Relaxed structures: I-42m Zr3GeO8(001) on P21 HfZrO4(001) [ferroelectric hafnia (100)]

1 cell of Zr3GeO8(001) on 1 of HfZrO4(001), with [100] along [100]; the film is strained by +1.0% and +0.6% in the plane and −0.4% along its normal. The learned potential PET-MAD placed the film on the substrate, for up to three pairs of terminations. DFT then relaxed up to 6 Å on each side of the interface, with the rest of the substrate held and the rest of the film rigid, and the same atoms of each slab alone.

The strained slab of I-42m Zr3GeO8(001) alone (4 Ge, 32 O and 12 Zr atoms), relaxed in r2SCAN+rVV10:
48
Lattice="5.0394 0 0 0 5.0603 0 0 0 33.6" pbc="T T F"
O 4.911 1.194 6.788
O 2.576 3.911 6.788
Zr 1.221 0.023 7.728
Zr 3.743 2.555 7.721
O 2.233 1.54 8.601
O 0.222 3.555 8.601
O 4.832 1.097 9.435
O 2.668 3.992 9.435
Ge 3.75 0.014 10.336
Zr 1.23 2.546 10.314
O 2.665 1.096 11.243
O 4.835 3.993 11.244
O 0.244 1.558 11.991
O 2.217 3.53 11.991
Zr 1.231 0.013 12.923
Zr 3.751 2.544 12.93
O 2.767 1.003 13.872
O 4.734 4.084 13.873
O 0.17 1.459 14.596
O 2.291 3.628 14.596
Zr 3.751 0.012 15.531
Ge 1.231 2.542 15.531
O 2.314 1.481 16.468
O 0.145 3.601 16.468
O 4.736 0.995 17.191
O 2.761 4.085 17.19
Zr 1.231 0.014 18.139
Zr 3.751 2.544 18.132
O 2.215 1.554 19.081
O 0.247 3.533 19.081
O 4.811 1.097 19.805
O 2.69 3.989 19.805
Ge 3.751 0.012 20.74
Zr 1.231 2.542 20.739
O 2.664 1.071 21.677
O 4.833 4.011 21.676
O 0.248 1.567 22.433
O 2.213 3.517 22.434
Zr 1.234 0.015 23.346
Zr 3.753 2.547 23.37
O 2.781 0.986 24.238
O 4.726 4.105 24.238
O 0.141 1.459 25.175
O 2.327 3.634 25.175
Zr 3.754 0.015 25.894
Ge 1.234 2.546 26.128
O 2.402 1.371 26.822
O 0.066 3.723 26.82

The interface (4 Ge, 8 Hf, 64 O and 20 Zr atoms), relaxed in r2SCAN+rVV10:
96
Lattice="5.0394 0 0 0 5.0603 0 0 0 56" pbc="T T F"
O 5.006 1.251 7.382
O 2.551 3.938 7.556
Zr 3.819 2.526 8.339
Zr 1.22 0.051 8.49
O 2.286 1.614 9.193
O 4.958 3.786 9.463
O 4.916 1.265 9.986
O 2.312 4.186 10.31
Hf 1.201 2.529 10.917
Hf 3.86 0.02 11.235
O 2.828 1.747 11.811
O 0.189 3.791 12.22
O 0.182 1.266 12.537
O 2.894 4.362 13.023
Zr 3.859 2.51 13.554
Zr 1.175 5.04 13.884
O 2.14 1.832 14.414
O 4.842 3.784 14.957
O 4.833 1.252 15.127
O 2.173 4.335 15.653
Hf 1.164 2.516 16.175
Hf 3.871 5.046 16.51
O 2.862 1.805 17.032
O 0.202 3.782 17.558
O 0.193 1.254 17.727
O 2.895 4.362 18.27
Zr 3.86 2.51 18.801
Zr 1.176 5.04 19.131
O 2.141 1.832 19.661
O 4.843 3.784 20.204
O 4.834 1.252 20.374
O 2.174 4.335 20.899
Hf 1.165 2.516 21.421
Hf 3.872 5.046 21.757
O 2.863 1.805 22.279
O 0.203 3.79 22.783
O 0.189 1.264 23.014
O 2.883 4.331 23.504
Zr 3.868 2.522 24.068
Zr 1.185 5.037 24.369
O 2.215 1.755 24.985
O 4.883 3.796 25.377
O 4.885 1.257 25.725
O 2.209 4.246 26.103
Hf 1.227 2.51 26.736
Hf 3.838 5.026 26.99
O 2.841 1.68 27.702
O 4.926 3.557 27.891
O 0.261 1.073 28.407
O 2.566 4.176 28.635
Zr 3.837 2.615 29.444
Ge 1.333 0.091 29.452
O 2.358 1.225 30.361
O 0.293 4.071 30.404
O 4.845 1.61 31.069
O 2.897 3.604 31.142
Zr 1.347 2.608 32.037
Zr 3.884 0.08 32.058
O 2.329 1.064 32.98
O 0.357 4.141 33.003
O 4.931 1.527 33.706
O 2.795 3.685 33.73
Zr 1.351 0.074 34.645
Ge 3.87 2.604 34.646
O 2.784 1.546 35.583
O 4.953 3.666 35.582
O 0.36 1.062 36.305
O 2.336 4.152 36.305
Zr 1.35 2.603 37.247
Zr 3.87 0.073 37.254
O 2.886 1.613 38.196
O 4.854 3.593 38.196
O 0.289 1.158 38.919
O 2.41 4.049 38.92
Ge 1.35 0.074 39.855
Zr 3.87 2.605 39.854
O 2.433 1.136 40.791
O 0.264 4.076 40.791
O 4.856 1.622 41.514
O 2.88 3.592 41.513
Zr 3.87 0.073 42.456
Zr 1.35 2.603 42.463
O 2.334 1.062 43.405
O 0.367 4.144 43.405
O 4.951 1.515 44.145
O 2.791 3.692 44.145
Zr 1.352 0.074 45.078
Ge 3.871 2.604 45.053
O 2.787 1.528 45.959
O 4.958 3.68 45.957
O 0.345 1.083 46.787
O 2.363 4.129 46.786
Zr 3.875 0.075 47.672
Zr 1.355 2.605 47.66
O 2.693 1.422 48.614
O 0.01 3.783 48.613

The strained slab of I-42m Zr3GeO8(001) alone (4 Ge, 32 O and 12 Zr atoms), relaxed in r2SCAN+rVV10:
48
Lattice="5.0394 0 0 0 5.0603 0 0 0 33.6" pbc="T T F"
O 0.335 1.091 6.791
O 2.678 3.8 6.783
Ge 1.504 4.978 7.464
Zr 4.013 2.458 7.711
O 2.61 0.985 8.42
O 0.438 3.869 8.42
O 4.957 1.512 9.371
O 3.029 3.446 9.394
Zr 3.845 0.056 10.25
Zr 1.368 2.626 10.253
O 2.328 1.052 11.165
O 0.369 4.143 11.166
O 4.928 1.521 11.949
O 2.784 3.692 11.948
Zr 1.337 0.076 12.857
Ge 3.856 2.606 12.858
O 2.77 1.548 13.795
O 4.939 3.668 13.794
O 0.347 1.064 14.517
O 2.322 4.154 14.517
Zr 3.856 0.075 15.466
Zr 1.337 2.605 15.459
O 2.872 1.615 16.408
O 4.84 3.595 16.408
O 0.276 1.159 17.131
O 2.396 4.051 17.132
Ge 1.337 0.076 18.067
Zr 3.857 2.607 18.066
O 2.419 1.138 19.003
O 0.25 4.078 19.003
O 4.842 1.624 19.726
O 2.866 3.594 19.726
Zr 3.856 0.075 20.668
Zr 1.337 2.605 20.675
O 2.32 1.064 21.617
O 0.353 4.146 21.617
O 4.938 1.517 22.357
O 2.777 3.694 22.357
Zr 1.338 0.076 23.29
Ge 3.857 2.606 23.265
O 2.773 1.53 24.171
O 4.944 3.682 24.169
O 0.331 1.085 24.999
O 2.349 4.131 24.998
Zr 3.861 0.076 25.884
Zr 1.341 2.607 25.872
O 2.679 1.424 26.826
O 5.036 3.785 26.825

The interface (4 Ge, 8 Hf, 64 O and 20 Zr atoms), relaxed in r2SCAN+rVV10:
96
Lattice="5.0394 0 0 0 5.0603 0 0 0 56" pbc="T T F"
O 0.007 1.216 7.397
O 2.485 3.902 7.586
Hf 1.207 2.496 8.326
Hf 3.809 0.032 8.508
O 2.71 1.572 9.192
O 0.101 3.769 9.434
O 0.096 1.246 9.98
O 2.776 4.206 10.321
Zr 3.832 2.51 10.936
Zr 1.189 0.005 11.228
O 2.172 1.769 11.818
O 4.861 3.786 12.251
O 4.843 1.26 12.555
O 2.172 4.335 13.034
Hf 1.163 2.516 13.556
Hf 3.87 5.046 13.891
O 2.861 1.805 14.413
O 0.201 3.782 14.939
O 0.192 1.254 15.109
O 2.894 4.362 15.651
Zr 3.859 2.51 16.182
Zr 1.175 5.04 16.512
O 2.14 1.832 17.043
O 4.842 3.784 17.585
O 4.833 1.252 17.755
O 2.173 4.335 18.281
Hf 1.164 2.516 18.803
Hf 3.871 5.046 19.138
O 2.862 1.805 19.66
O 0.202 3.782 20.186
O 0.193 1.254 20.355
O 2.895 4.362 20.898
Zr 3.86 2.51 21.429
Zr 1.176 5.04 21.759
O 2.141 1.832 22.289
O 4.843 3.786 22.815
O 4.837 1.254 23.026
O 2.182 4.32 23.516
Hf 1.167 2.522 24.057
Hf 3.858 5.042 24.39
O 2.822 1.764 24.949
O 0.188 3.791 25.4
O 0.167 1.265 25.664
O 2.859 4.294 26.124
Zr 3.857 2.515 26.717
Zr 1.181 5.04 26.998
O 2.248 1.703 27.661
O 4.886 3.793 27.998
O 4.9 1.255 28.378
O 2.21 4.208 28.71
Zr 1.229 2.514 29.425
Zr 3.821 5.011 29.611
O 2.808 1.605 30.387
O 4.837 3.51 30.535
O 0.222 1.033 31.095
O 2.431 4.045 31.25
Ge 1.276 0.012 32.115
Zr 3.782 2.548 32.107
O 2.331 1.113 33.029
O 0.209 4.009 33.057
O 4.791 1.548 33.739
O 2.818 3.532 33.786
Zr 3.795 0.021 34.703
Zr 1.275 2.551 34.711
O 2.259 1.01 35.653
O 0.291 4.091 35.653
O 4.855 1.467 36.376
O 2.734 3.636 36.376
Zr 1.276 0.022 37.311
Ge 3.795 2.552 37.312
O 2.708 1.494 38.248
O 4.878 3.614 38.248
O 0.285 1.01 38.97
O 2.261 4.1 38.971
Zr 3.795 0.021 39.919
Zr 1.275 2.551 39.912
O 2.811 1.561 40.861
O 4.779 3.541 40.861
O 0.214 1.105 41.585
O 2.335 3.997 41.585
Ge 1.275 0.022 42.52
Zr 3.795 2.553 42.52
O 2.358 1.084 43.457
O 0.189 4.024 43.457
O 4.777 1.578 44.214
O 2.812 3.528 44.213
Zr 3.798 0.019 45.126
Zr 1.277 2.548 45.15
O 2.251 0.99 46.018
O 0.306 4.109 46.019
O 4.891 1.461 46.955
O 2.705 3.636 46.955
Zr 1.278 0.02 47.674
Ge 3.798 2.549 47.908
O 2.63 1.371 48.601
O 4.966 3.724 48.602
